Relaxed structures: amorphous Y0.7Mg0.3O1.35 on 4H-SiC

The learned potential PET-MAD made the insulator by melting and quenching. DFT then relaxed each cell, the stacks only partly.

A periodic stack with two interfaces, and hydrogen caps where the channel is cut (C120H24Mg12O66Si120Y28), relaxed in r2SCAN:
370
Lattice="9.2284 5.328 0 -9.2284 5.328 0 0 0 44.9413" pbc="T T T"
Si -0.007 0.007 0.045
Si -4.591 2.697 -0.003
Si -6.163 5.335 0.008
Si 6.16 5.324 0.013
Si -3.065 5.353 0.032
Si -1.522 7.977 0.026
C -3.064 1.783 0.608
C 0.011 1.796 0.596
C 1.57 4.446 0.584
C 4.627 4.444 0.617
C -4.61 4.461 0.631
C -1.507 4.457 0.577
C -6.131 7.106 0.616
C -3.065 7.118 0.64
C 0.023 7.1 0.617
C 3.085 7.121 0.582
C -1.534 9.765 0.631
C 1.533 9.768 0.624
Si -3.074 1.777 2.503
Si 0.001 1.782 2.501
Si -4.614 4.444 2.515
Si -1.528 4.442 2.489
Si 1.543 4.441 2.494
Si 4.615 4.439 2.504
Si -6.147 7.104 2.505
Si -3.076 7.108 2.515
Si 0.005 7.099 2.505
Si 3.076 7.106 2.494
Si -1.539 9.765 2.52
Si 1.537 9.764 2.515
C -1.538 0.888 3.142
C 1.538 0.888 3.142
C -6.152 3.552 3.142
C -3.076 3.552 3.142
C 0 3.552 3.142
C 3.076 3.552 3.142
C 6.152 3.552 3.142
C -4.614 6.216 3.142
C -1.538 6.216 3.142
C 1.538 6.216 3.142
C 4.614 6.216 3.142
C 0 8.88 3.142
Si -1.538 0.888 5.036
Si 1.538 0.888 5.036
Si -6.152 3.552 5.036
Si -3.076 3.552 5.036
Si 0 3.552 5.036
Si 3.076 3.552 5.036
Si 6.152 3.552 5.036
Si -4.614 6.216 5.036
Si -1.538 6.216 5.036
Si 1.538 6.216 5.036
Si 4.614 6.216 5.036
Si 0 8.88 5.036
C -3.076 1.776 5.666
C 0 1.776 5.666
C 3.076 1.776 5.666
C -7.69 4.44 5.666
C -4.614 4.44 5.666
C -1.538 4.44 5.666
C 1.538 4.44 5.666
C 4.614 4.44 5.666
C 7.69 4.44 5.666
C -3.076 7.104 5.666
C 0 7.104 5.666
C 3.076 7.104 5.666
Si -3.076 1.776 7.554
Si 0 1.776 7.554
Si 3.076 1.776 7.554
Si -7.69 4.44 7.554
Si -4.614 4.44 7.554
Si -1.538 4.44 7.554
Si 1.538 4.44 7.554
Si 4.614 4.44 7.554
Si 7.69 4.44 7.554
Si -3.076 7.104 7.554
Si 0 7.104 7.554
Si 3.076 7.104 7.554
C 0 0 8.178
C -4.614 2.664 8.178
C -1.538 2.664 8.178
C 1.538 2.664 8.178
C 4.614 2.664 8.178
C -6.152 5.328 8.178
C -3.076 5.328 8.178
C 0 5.328 8.178
C 3.076 5.328 8.178
C 6.152 5.328 8.178
C -1.538 7.992 8.178
C 1.538 7.992 8.178
Si 0 0 10.071
Si -4.614 2.664 10.071
Si -1.538 2.664 10.071
Si 1.538 2.664 10.071
Si 4.614 2.664 10.071
Si -6.152 5.328 10.071
Si -3.076 5.328 10.071
Si 0 5.328 10.071
Si 3.076 5.328 10.071
Si 6.152 5.328 10.071
Si -1.538 7.992 10.071
Si 1.538 7.992 10.071
C -3.076 1.776 10.702
C 0 1.776 10.702
C 3.076 1.776 10.702
C -7.69 4.44 10.702
C -4.614 4.44 10.702
C -1.538 4.44 10.702
C 1.538 4.44 10.702
C 4.614 4.44 10.702
C 7.69 4.44 10.702
C -3.076 7.104 10.702
C 0 7.104 10.702
C 3.076 7.104 10.702
H -3.076 1.776 11.772
H 0 1.776 11.772
H 3.076 1.776 11.772
H -7.69 4.44 11.772
H -4.614 4.44 11.772
H -1.538 4.44 11.772
H 1.538 4.44 11.772
H 4.614 4.44 11.772
H 7.69 4.44 11.772
H -3.076 7.104 11.772
H 0 7.104 11.772
H 3.076 7.104 11.772
H -3.076 1.776 15.632
H 0 1.776 15.632
H 3.076 1.776 15.632
H -7.69 4.44 15.632
H -4.614 4.44 15.632
H -1.538 4.44 15.632
H 1.538 4.44 15.632
H 4.614 4.44 15.632
H 7.69 4.44 15.632
H -3.076 7.104 15.632
H 0 7.104 15.632
H 3.076 7.104 15.632
C -3.076 1.776 16.702
C 0 1.776 16.702
C 3.076 1.776 16.702
C -7.69 4.44 16.702
C -4.614 4.44 16.702
C -1.538 4.44 16.702
C 1.538 4.44 16.702
C 4.614 4.44 16.702
C 7.69 4.44 16.702
C -3.076 7.104 16.702
C 0 7.104 16.702
C 3.076 7.104 16.702
Si 0 0 17.333
Si -4.614 2.664 17.333
Si -1.538 2.664 17.333
Si 1.538 2.664 17.333
Si 4.614 2.664 17.333
Si -6.152 5.328 17.333
Si -3.076 5.328 17.333
Si 0 5.328 17.333
Si 3.076 5.328 17.333
Si 6.152 5.328 17.333
Si -1.538 7.992 17.333
Si 1.538 7.992 17.333
C 0 0 19.227
C -4.614 2.664 19.227
C -1.538 2.664 19.227
C 1.538 2.664 19.227
C 4.614 2.664 19.227
C -6.152 5.328 19.227
C -3.076 5.328 19.227
C 0 5.328 19.227
C 3.076 5.328 19.227
C 6.152 5.328 19.227
C -1.538 7.992 19.227
C 1.538 7.992 19.227
Si -3.076 1.776 19.85
Si 0 1.776 19.85
Si 3.076 1.776 19.85
Si -7.69 4.44 19.85
Si -4.614 4.44 19.85
Si -1.538 4.44 19.85
Si 1.538 4.44 19.85
Si 4.614 4.44 19.85
Si 7.69 4.44 19.85
Si -3.076 7.104 19.85
Si 0 7.104 19.85
Si 3.076 7.104 19.85
C -3.076 1.776 21.738
C 0 1.776 21.738
C 3.076 1.776 21.738
C -7.69 4.44 21.738
C -4.614 4.44 21.738
C -1.538 4.44 21.738
C 1.538 4.44 21.738
C 4.614 4.44 21.738
C 7.69 4.44 21.738
C -3.076 7.104 21.738
C 0 7.104 21.738
C 3.076 7.104 21.738
Si -1.538 0.888 22.369
Si 1.538 0.888 22.369
Si -6.152 3.552 22.369
Si -3.076 3.552 22.369
Si 0 3.552 22.369
Si 3.076 3.552 22.369
Si 6.152 3.552 22.369
Si -4.614 6.216 22.369
Si -1.538 6.216 22.369
Si 1.538 6.216 22.369
Si 4.614 6.216 22.369
Si 0 8.88 22.369
C -1.538 0.888 24.262
C 1.538 0.888 24.262
C -6.152 3.552 24.262
C -3.076 3.552 24.262
C 0 3.552 24.262
C 3.076 3.552 24.262
C 6.152 3.552 24.262
C -4.614 6.216 24.262
C -1.538 6.216 24.262
C 1.538 6.216 24.262
C 4.614 6.216 24.262
C 0 8.88 24.262
Si -1.545 4.451 24.833
Si 0.007 1.771 24.853
Si 3.078 1.776 24.937
Si -7.689 4.441 24.908
Si -4.628 4.446 24.91
Si 1.559 4.441 24.891
Si 4.604 4.427 24.929
Si -3.083 7.107 24.944
Si -0.001 7.111 24.909
Si 3.071 7.103 24.904
Si 6.141 7.09 24.853
Si -1.54 9.742 24.905
C -1.559 4.447 26.733
C -0.009 1.764 26.808
C -4.635 4.436 26.81
C 1.562 4.43 26.763
C 4.58 4.419 26.824
C -7.698 4.456 26.79
C -0.006 7.1 26.793
C 3.069 7.105 26.781
C 6.133 7.056 26.801
C -1.546 9.709 26.78
C 3.054 1.765 26.854
C -3.094 7.091 26.86
Si -1.566 2.662 26.993
Si 0.028 5.314 27.317
Si 6.152 5.216 27.423
Si -3.101 5.311 27.443
Si 1.532 8.005 27.424
Si 4.589 7.988 27.41
Si -0.043 10.598 27.404
Si 1.532 2.688 27.453
Si -6.169 5.322 27.5
Si 3.062 5.354 27.483
Si -1.541 7.946 27.547
Si 4.589 2.65 27.568
O 0.015 5.154 28.9
O 6.14 5.101 29.028
O 9.127 5.314 29.025
O 4.679 7.949 29.039
O 1.575 8.163 29.02
O 1.393 2.738 29.097
O -3.036 5.135 29.07
O 3.001 5.494 29.137
O 4.49 2.614 29.186
O -6.127 5.282 29.186
O -1.537 7.878 29.181
Mg 4.947 6.253 29.98
Mg -4.492 4.285 30.076
Mg -7.85 4.541 30.1
Mg 1.388 4.564 30.182
Y -0.556 1.838 30.291
Y -1.349 5.707 30.459
Mg 2.298 7.141 30.492
Y 2.964 2 30.697
Y -2.216 9.297 30.976
O 6.856 6.314 31.156
O 1.024 0.878 31.299
O -0.575 3.742 31.291
O 0.763 6.167 31.276
O 3.997 6.783 31.586
O 1.796 8.734 31.643
O 2.363 3.859 31.788
O -1.876 7.166 31.927
O -4 3.979 31.965
Mg -3.358 2.136 32.342
O -5.519 6.411 32.477
O 5.457 3.789 32.719
O -0.871 9.565 32.822
Mg 0.593 3.887 32.912
Y 0.223 7.463 32.89
Y 3.707 5.164 33.048
Mg 0.427 0.346 33.145
Y -5.93 3.596 33.078
Y -3.581 6.968 33.263
O 2.325 7.045 33.937
O 0.771 2.202 33.968
O 5.585 6.51 34.056
Mg -6.59 6.732 34.149
O -7.299 4.874 34.222
O -0.023 5.47 34.223
Y 6.907 4.571 34.641
O 2.882 4.201 34.926
O -2.274 7.669 34.953
O -4.827 6.546 35.159
O 8.658 5.52 35.589
Y 1.616 5.858 35.621
O -2.951 4.05 35.938
Y -1.516 5.815 35.975
Y 0.175 2.267 36.132
Y 5.261 7.329 36.098
Y 1.18 9.519 36.192
Mg -4.7 4.967 36.305
O 3.434 8.609 36.285
Y 4.061 3.03 36.352
O 5.346 4.897 36.41
O 0.393 7.482 36.621
O 2.119 1.653 36.752
O 0.288 4.475 36.95
O -1.777 6.176 38.116
O -5.062 5.279 38.218
O 4.82 7.014 38.226
O -0.288 2.055 38.377
O -1.726 9.598 38.416
O 1.435 9.642 38.393
O 4.354 2.962 38.505
Y -0.511 7.888 38.742
Y 3.436 8.619 38.712
Y 5.403 4.948 38.767
Y -0.266 4.246 39.025
Y -7.073 6.528 38.961
Mg 8.323 5.775 39.266
Y -3.629 6.556 39.34
O 0.29 6.172 40.263
O 1.215 3.051 40.436
O -2.83 4.906 40.626
O 6.743 5.918 40.569
O -2.094 7.848 40.59
O 3.806 5.144 40.697
O -5.552 6.465 40.705
O -8.909 5.297 40.825
O 3.281 8.252 40.922
Y 3.259 3.168 41.734
Y 1.895 6.409 41.777
Y 5.066 6.501 41.862
Y -1.643 9.608 41.919
Y 0.035 1.95 42.023
Y -4.628 4.653 41.969
Y -1.531 6.14 41.96
Mg -7.727 4.461 42.315
O -1.533 2.664 43.24
O 0.178 5.441 43.208
O 3.181 5.375 43.245
O 1.487 8.041 43.233
O 1.636 2.643 43.27
O 4.633 2.689 43.275
O -4.534 2.787 43.302
O -6.254 5.268 43.306
O 6.188 5.295 43.299
O 9.199 5.318 43.323
O -3.086 5.396 43.338
O -1.494 7.939 43.326
Si -1.542 2.682 44.878
Si 1.581 2.666 44.93
Si 0.055 5.342 44.868
Si 3.115 5.337 44.906
Si -4.588 7.996 44.893
Si 1.533 8.001 44.904

A periodic stack with two interfaces, and hydrogen caps where the channel is cut (C120H24Mg12O66Si120Y28), relaxed in r2SCAN:
370
Lattice="9.2284 5.328 0 -9.2284 5.328 0 0 0 44.6872" pbc="T T T"
Si 4.62 2.689 0.004
Si 3.044 5.311 0.046
Si -6.162 5.361 0.013
Si 6.121 5.358 0.025
Si 4.58 8.004 0.067
C -0.011 1.764 0.542
C -3.089 1.793 0.646
C 3.075 1.804 0.617
C -1.544 4.44 0.616
C 1.518 4.426 0.637
C 4.606 4.448 0.649
C -4.613 4.465 0.606
C -3.073 7.105 0.599
C 0.002 7.083 0.607
C -1.549 9.757 0.56
C 1.54 9.758 0.613
C 3.07 7.09 0.661
Si -3.077 1.778 2.526
Si 0 1.772 2.484
Si 3.075 1.784 2.51
Si -4.612 4.446 2.51
Si -1.539 4.44 2.508
Si 1.533 4.435 2.519
Si 4.613 4.44 2.525
Si -3.074 7.101 2.503
Si 0 7.098 2.504
Si 3.074 7.1 2.529
Si -1.538 9.763 2.493
Si 1.538 9.765 2.504
C -1.538 0.888 3.142
C 1.538 0.888 3.142
C -6.152 3.552 3.142
C -3.076 3.552 3.142
C 0 3.552 3.142
C 3.076 3.552 3.142
C 6.152 3.552 3.142
C -4.614 6.216 3.142
C -1.538 6.216 3.142
C 1.538 6.216 3.142
C 4.614 6.216 3.142
C 0 8.88 3.142
Si -1.538 0.888 5.036
Si 1.538 0.888 5.036
Si -6.152 3.552 5.036
Si -3.076 3.552 5.036
Si 0 3.552 5.036
Si 3.076 3.552 5.036
Si 6.152 3.552 5.036
Si -4.614 6.216 5.036
Si -1.538 6.216 5.036
Si 1.538 6.216 5.036
Si 4.614 6.216 5.036
Si 0 8.88 5.036
C -3.076 1.776 5.666
C 0 1.776 5.666
C 3.076 1.776 5.666
C -7.69 4.44 5.666
C -4.614 4.44 5.666
C -1.538 4.44 5.666
C 1.538 4.44 5.666
C 4.614 4.44 5.666
C 7.69 4.44 5.666
C -3.076 7.104 5.666
C 0 7.104 5.666
C 3.076 7.104 5.666
Si -3.076 1.776 7.554
Si 0 1.776 7.554
Si 3.076 1.776 7.554
Si -7.69 4.44 7.554
Si -4.614 4.44 7.554
Si -1.538 4.44 7.554
Si 1.538 4.44 7.554
Si 4.614 4.44 7.554
Si 7.69 4.44 7.554
Si -3.076 7.104 7.554
Si 0 7.104 7.554
Si 3.076 7.104 7.554
C 0 0 8.178
C -4.614 2.664 8.178
C -1.538 2.664 8.178
C 1.538 2.664 8.178
C 4.614 2.664 8.178
C -6.152 5.328 8.178
C -3.076 5.328 8.178
C 0 5.328 8.178
C 3.076 5.328 8.178
C 6.152 5.328 8.178
C -1.538 7.992 8.178
C 1.538 7.992 8.178
Si 0 0 10.071
Si -4.614 2.664 10.071
Si -1.538 2.664 10.071
Si 1.538 2.664 10.071
Si 4.614 2.664 10.071
Si -6.152 5.328 10.071
Si -3.076 5.328 10.071
Si 0 5.328 10.071
Si 3.076 5.328 10.071
Si 6.152 5.328 10.071
Si -1.538 7.992 10.071
Si 1.538 7.992 10.071
C -3.076 1.776 10.702
C 0 1.776 10.702
C 3.076 1.776 10.702
C -7.69 4.44 10.702
C -4.614 4.44 10.702
C -1.538 4.44 10.702
C 1.538 4.44 10.702
C 4.614 4.44 10.702
C 7.69 4.44 10.702
C -3.076 7.104 10.702
C 0 7.104 10.702
C 3.076 7.104 10.702
H -3.076 1.776 11.772
H 0 1.776 11.772
H 3.076 1.776 11.772
H -7.69 4.44 11.772
H -4.614 4.44 11.772
H -1.538 4.44 11.772
H 1.538 4.44 11.772
H 4.614 4.44 11.772
H 7.69 4.44 11.772
H -3.076 7.104 11.772
H 0 7.104 11.772
H 3.076 7.104 11.772
H -3.076 1.776 15.632
H 0 1.776 15.632
H 3.076 1.776 15.632
H -7.69 4.44 15.632
H -4.614 4.44 15.632
H -1.538 4.44 15.632
H 1.538 4.44 15.632
H 4.614 4.44 15.632
H 7.69 4.44 15.632
H -3.076 7.104 15.632
H 0 7.104 15.632
H 3.076 7.104 15.632
C -3.076 1.776 16.702
C 0 1.776 16.702
C 3.076 1.776 16.702
C -7.69 4.44 16.702
C -4.614 4.44 16.702
C -1.538 4.44 16.702
C 1.538 4.44 16.702
C 4.614 4.44 16.702
C 7.69 4.44 16.702
C -3.076 7.104 16.702
C 0 7.104 16.702
C 3.076 7.104 16.702
Si 0 0 17.333
Si -4.614 2.664 17.333
Si -1.538 2.664 17.333
Si 1.538 2.664 17.333
Si 4.614 2.664 17.333
Si -6.152 5.328 17.333
Si -3.076 5.328 17.333
Si 0 5.328 17.333
Si 3.076 5.328 17.333
Si 6.152 5.328 17.333
Si -1.538 7.992 17.333
Si 1.538 7.992 17.333
C 0 0 19.227
C -4.614 2.664 19.227
C -1.538 2.664 19.227
C 1.538 2.664 19.227
C 4.614 2.664 19.227
C -6.152 5.328 19.227
C -3.076 5.328 19.227
C 0 5.328 19.227
C 3.076 5.328 19.227
C 6.152 5.328 19.227
C -1.538 7.992 19.227
C 1.538 7.992 19.227
Si -3.076 1.776 19.85
Si 0 1.776 19.85
Si 3.076 1.776 19.85
Si -7.69 4.44 19.85
Si -4.614 4.44 19.85
Si -1.538 4.44 19.85
Si 1.538 4.44 19.85
Si 4.614 4.44 19.85
Si 7.69 4.44 19.85
Si -3.076 7.104 19.85
Si 0 7.104 19.85
Si 3.076 7.104 19.85
C -3.076 1.776 21.738
C 0 1.776 21.738
C 3.076 1.776 21.738
C -7.69 4.44 21.738
C -4.614 4.44 21.738
C -1.538 4.44 21.738
C 1.538 4.44 21.738
C 4.614 4.44 21.738
C 7.69 4.44 21.738
C -3.076 7.104 21.738
C 0 7.104 21.738
C 3.076 7.104 21.738
Si -1.538 0.888 22.369
Si 1.538 0.888 22.369
Si -6.152 3.552 22.369
Si -3.076 3.552 22.369
Si 0 3.552 22.369
Si 3.076 3.552 22.369
Si 6.152 3.552 22.369
Si -4.614 6.216 22.369
Si -1.538 6.216 22.369
Si 1.538 6.216 22.369
Si 4.614 6.216 22.369
Si 0 8.88 22.369
C -1.538 0.888 24.262
C 1.538 0.888 24.262
C -6.152 3.552 24.262
C -3.076 3.552 24.262
C 0 3.552 24.262
C 3.076 3.552 24.262
C 6.152 3.552 24.262
C -4.614 6.216 24.262
C -1.538 6.216 24.262
C 1.538 6.216 24.262
C 4.614 6.216 24.262
C 0 8.88 24.262
Si 0 1.776 24.895
Si 3.068 1.778 24.893
Si -7.688 4.443 24.891
Si -4.614 4.44 24.899
Si -1.536 4.446 24.896
Si 1.544 4.44 24.893
Si 4.614 4.441 24.913
Si -3.082 7.102 24.896
Si 0.012 7.104 24.885
Si 3.071 7.098 24.906
Si 6.148 7.093 24.894
Si -1.53 9.763 24.903
C -0.015 1.787 26.786
C 3.044 1.789 26.783
C -4.618 4.441 26.805
C 1.557 4.445 26.781
C 4.616 4.441 26.825
C -7.681 4.463 26.776
C -1.528 4.463 26.787
C -3.098 7.102 26.795
C 0.037 7.108 26.756
C 3.062 7.101 26.805
C 6.14 7.075 26.774
C -1.509 9.744 26.814
Si 0.026 0.018 27.409
Si -1.579 2.672 27.389
Si 1.501 2.694 27.416
Si 4.578 2.653 27.429
Si -3.072 5.326 27.404
Si 0.043 5.345 27.392
Si 6.182 5.3 27.44
Si -6.164 5.356 27.4
Si -1.513 7.925 27.364
Si 1.544 8.036 27.445
Si 4.615 7.964 27.398
Si 3.074 5.333 27.456
O -1.678 2.669 28.983
O 0.16 5.388 29.026
O -1.433 7.701 28.989
O 4.559 7.995 29.026
O 4.397 2.625 29.059
O 1.429 2.765 29.086
O 6.275 5.127 29.083
O -3.1 5.304 29.081
O 3.061 5.337 29.14
O -9.13 5.375 29.082
O -6.148 5.431 29.078
O 1.589 8.217 29.079
Mg -4.621 4.407 29.83
Mg 2.859 1.887 30.105
Y -1.453 5.859 30.347
Y -1.281 9.4 30.273
Y -0.347 1.982 30.41
Y 4.735 4.291 30.443
Mg 1.416 4.531 30.383
Mg -7.493 4.626 30.399
Y 3.024 7.275 30.48
O -0.454 3.982 31.227
O -2.889 8.304 31.256
O 1.56 1.032 31.44
O -5.63 3.94 31.453
O 2.933 3.486 31.561
O 0.478 8.912 31.641
O 4.476 6.169 31.709
O 7.788 5.88 31.825
O 1.703 6.065 31.804
O -1.465 6.152 32.696
Mg 3.181 5.145 32.918
Mg -0.067 10.295 32.946
Y 6.11 6.468 33.047
Mg -1.049 4.193 33.064
Y 0.384 7.206 33.1
Y 2.154 2.118 33.309
Mg -4.852 4.35 33.255
Y -3.061 7.791 33.289
O -2.943 3.409 33.484
O 5.111 4.384 33.544
O -4.871 6.358 33.659
O 0.795 3.86 33.82
O -1.08 8.803 33.986
O 0.647 0.811 34.279
O 3.17 5.821 34.954
O -5.39 3.822 35.246
O 6.377 6.406 35.315
O 0.709 6.943 35.298
O 3.003 2.923 35.584
Y 1.423 4.581 35.702
Y 4.906 4.649 35.706
Y -3.239 3.283 35.813
Y -4.918 6.419 35.893
Mg 2.624 7.53 35.935
O -3.258 7.923 35.884
Y -0.583 1.164 35.968
Y -1.03 8.112 36.077
O -0.99 3.361 36.314
O -3.131 5.234 36.947
O 7.874 4.638 37.178
O 0.832 0.939 37.579
O 2.209 7.051 37.836
O -3.748 2.741 37.922
O 1.219 4.196 37.925
O 4.677 4.629 37.999
Y -1.055 4.689 38.12
O -1.111 6.973 38.093
O -5.159 6.705 38.196
Y -3.205 8.086 38.538
Y 2.093 2.256 38.618
Y -4.294 4.669 38.782
Y 6.004 6.261 38.977
Mg 0.64 7.266 38.979
Y 2.827 5.402 39.141
Y -0.239 10.45 39.114
O 6.909 4.333 39.812
O -1.316 1.597 39.997
O -2.286 4.656 39.997
O 0.584 8.77 40.112
O 0.716 5.736 40.324
O 4.454 6.443 40.414
O 2.755 3.51 40.454
O -7.691 6.213 40.468
O -3.438 7.269 40.577
O -5.185 4.561 40.744
Y -1.187 6.173 41.505
Y -5.559 6.917 41.495
Y -3.36 3.637 41.733
Y 1.96 9.428 41.653
Y -0.09 1.704 41.841
Y 6.356 3.705 41.817
Mg 1.637 4.551 41.938
Mg 4.355 6.263 42.294
O -1.684 2.702 43.008
O 1.536 2.742 42.971
O 4.681 2.759 43.044
O 0.017 5.208 43.014
O -2.953 5.321 42.983
O -1.497 7.867 42.986
O 0.061 10.548 42.959
O 2.994 5.277 43.103
O 5.989 5.44 43.06
O -6.194 5.487 43.074
O 1.596 7.919 43.06
O 4.542 7.989 43.106
Si 1.543 2.678 44.643
Si 0.012 10.611 44.628
Si -1.576 2.677 44.669
Si -3.06 5.338 44.653
Si -0.002 5.301 44.668
Si -1.517 7.956 44.66
Si 1.549 7.96 44.668
